Relaxed structures from a DFT study of Br on Te's site at the intrinsic stacking fault on (111) in ZnTe (F-43m)

They can include metastable forms and reference structures, such as a clean host or a free molecule. Learned potentials proposed many of the starting structures, and made any amorphous part.

A guest at one site (BrTe95Zn96, charge +1), relaxed in r2SCAN:
192
Lattice="12.9704 -7.4884 0 0 14.9769 0 0 0 28.2747" pbc="T T T"
Zn 10.792 -3.733 0.007
Zn 4.45 -0.071 0.036
Zn 6.504 3.755 0.007
Zn 2.163 3.897 0.038
Zn 12.84 7.413 0.039
Zn 2.163 11.213 0.007
Te 10.799 -3.738 2.639
Te 0.02 0.011 2.639
Te 4.305 0.012 2.637
Te 8.643 0.005 2.631
Te 12.969 -0.006 2.631
Te 2.162 3.723 2.638
Te 10.816 3.746 2.631
Te 6.496 3.751 2.639
Te 4.326 7.483 2.631
Te 8.652 7.494 2.631
Te 2.162 11.221 2.639
Te 6.479 11.234 2.631
Zn 12.948 -4.979 3.533
Zn 6.488 -1.249 3.517
Zn 10.804 -1.24 3.527
Zn 4.346 2.509 3.533
Zn 8.656 2.498 3.527
Zn 12.968 2.489 3.528
Zn 2.162 6.244 3.518
Zn 6.491 6.248 3.527
Zn 10.806 6.239 3.518
Zn 4.328 9.977 3.528
Zn 8.639 9.986 3.528
Zn 2.163 13.704 3.533
Te 8.644 -4.991 6.165
Te 2.162 -1.249 6.165
Te 6.48 -1.245 6.156
Te 10.806 -1.246 6.164
Te -0.001 2.497 6.165
Te 4.324 2.497 6.165
Te 8.65 2.498 6.164
Te 2.162 6.235 6.156
Te 6.488 6.242 6.165
Te 10.814 6.243 6.156
Te 0 9.982 6.165
Te 4.324 9.982 6.165
Zn 8.643 -2.494 7.048
Zn 12.968 -2.493 7.05
Zn 4.326 4.996 7.05
Zn 8.651 4.995 7.048
Zn 2.162 8.732 7.048
Zn 10.805 8.737 7.05
Zn 2.162 1.248 7.05
Zn 6.489 1.249 7.05
Zn 10.809 1.248 7.055
Zn 12.969 4.989 7.05
Zn 6.485 8.737 7.055
Zn 4.325 12.477 7.05
Te 10.808 -6.24 9.69
Te 4.323 -2.496 9.69
Te 8.645 -2.495 9.689
Te 2.161 1.248 9.69
Te 6.485 1.248 9.69
Te 10.808 1.248 9.694
Te 0 4.992 9.69
Te 4.323 4.993 9.69
Te 8.649 4.993 9.689
Te 2.161 8.734 9.689
Te 6.485 8.737 9.694
Te 0 12.481 9.69
Zn 6.485 -3.744 10.58
Zn 10.807 -3.743 10.577
Zn 0 0 10.578
Zn 4.324 0 10.579
Zn 8.646 0 10.58
Zn 2.162 3.745 10.578
Zn 6.486 3.745 10.577
Zn 10.808 3.745 10.58
Zn 0 7.488 10.58
Zn 4.323 7.488 10.58
Zn 8.647 7.488 10.58
Zn 2.162 11.231 10.577
Te 6.485 -3.743 13.234
Te 10.808 -3.744 13.232
Te 0 0 13.233
Te 4.323 0 13.233
Te 8.645 -0.001 13.234
Te 2.161 3.744 13.233
Te 6.484 3.744 13.232
Te 10.808 3.745 13.234
Te 0 7.488 13.234
Te 4.322 7.488 13.234
Te 8.647 7.488 13.234
Te 2.161 11.233 13.232
Zn 10.809 -6.24 14.122
Zn 4.322 -2.496 14.122
Zn 8.647 -2.497 14.123
Zn 2.161 1.248 14.121
Zn 6.484 1.248 14.122
Zn 10.808 1.248 14.12
Zn -0.001 4.991 14.122
Zn 4.323 4.991 14.122
Zn 8.645 4.991 14.123
Zn 2.161 8.738 14.123
Zn 6.484 8.736 14.12
Zn 0 12.481 14.122
Te 10.809 -6.241 16.78
Te 4.324 -2.495 16.781
Te 8.65 -2.498 16.781
Te 2.162 1.248 16.78
Te 6.484 1.248 16.781
Te 10.808 1.248 16.777
Te 0.001 4.993 16.78
Te 4.322 4.993 16.78
Te 8.644 4.991 16.781
Te 2.162 8.741 16.781
Te 6.485 8.737 16.777
Te -0.001 12.482 16.781
Zn 6.486 -3.745 17.657
Zn 10.812 -3.746 17.662
Zn 0.001 0.001 17.659
Zn 4.323 0.001 17.66
Zn 8.648 -0.001 17.657
Zn 2.162 3.744 17.659
Zn 6.482 3.743 17.662
Zn 10.807 3.744 17.656
Zn 0 7.49 17.657
Zn 4.323 7.49 17.657
Zn 8.646 7.488 17.656
Zn 2.162 11.237 17.663
Te 6.487 -3.745 20.308
Te 10.813 -3.746 20.317
Te 0 0 20.315
Te 4.324 0 20.315
Te 8.649 -0.001 20.308
Te 2.162 3.746 20.315
Te 6.481 3.742 20.317
Te 10.807 3.743 20.308
Te 0 7.491 20.308
Te 4.324 7.492 20.308
Te 8.645 7.488 20.308
Te 2.162 11.238 20.318
Zn 8.648 -4.994 21.183
Zn 6.49 -1.25 21.177
Zn 2.162 -1.243 21.186
Zn 10.811 -1.247 21.183
Zn 0.005 2.494 21.186
Zn 4.32 2.494 21.186
Zn 8.647 2.494 21.183
Zn 12.969 2.498 21.183
Zn 2.162 6.246 21.177
Zn 6.483 6.242 21.183
Zn 10.804 6.238 21.177
Zn 4.326 9.987 21.184
Te 8.646 -4.993 23.839
Te 6.495 -1.253 23.834
Te 10.809 -1.246 23.839
Te 8.649 2.495 23.839
Te 6.486 6.243 23.839
Te 10.799 6.235 23.833
Te 2.162 6.253 23.833
Te -0.001 9.984 23.839
Te 4.326 9.985 23.839
Te 12.96 -4.985 23.86
Te 4.336 2.504 23.86
Te 2.162 13.716 23.86
Zn 2.163 1.249 24.575
Zn 4.345 -2.501 24.708
Zn 8.656 -2.5 24.722
Zn 6.502 1.233 24.708
Zn 10.809 1.249 24.723
Zn 0.007 5.015 24.707
Zn 4.319 5.015 24.707
Zn 8.639 4.988 24.722
Zn 12.95 4.987 24.708
Zn 2.163 8.747 24.722
Zn 6.486 8.737 24.723
Zn 10.794 8.721 24.707
Te 10.814 -6.221 27.36
Te 8.642 -2.492 27.372
Te 12.957 -2.509 27.36
Br 2.164 1.248 27.375
Te 10.809 1.249 27.373
Te 6.481 1.267 27.361
Te 4.339 4.981 27.36
Te 8.654 4.997 27.372
Te 2.163 8.73 27.372
Te 6.486 8.738 27.373
Te 0.019 12.475 27.36
Te 4.306 12.477 27.361
Zn 6.486 -3.744 28.267
Zn 8.648 0.001 28.266
Zn 10.809 3.744 28.267
Zn 0.001 7.49 28.267
Zn 4.325 7.49 28.267
Zn 8.647 7.489 28.267
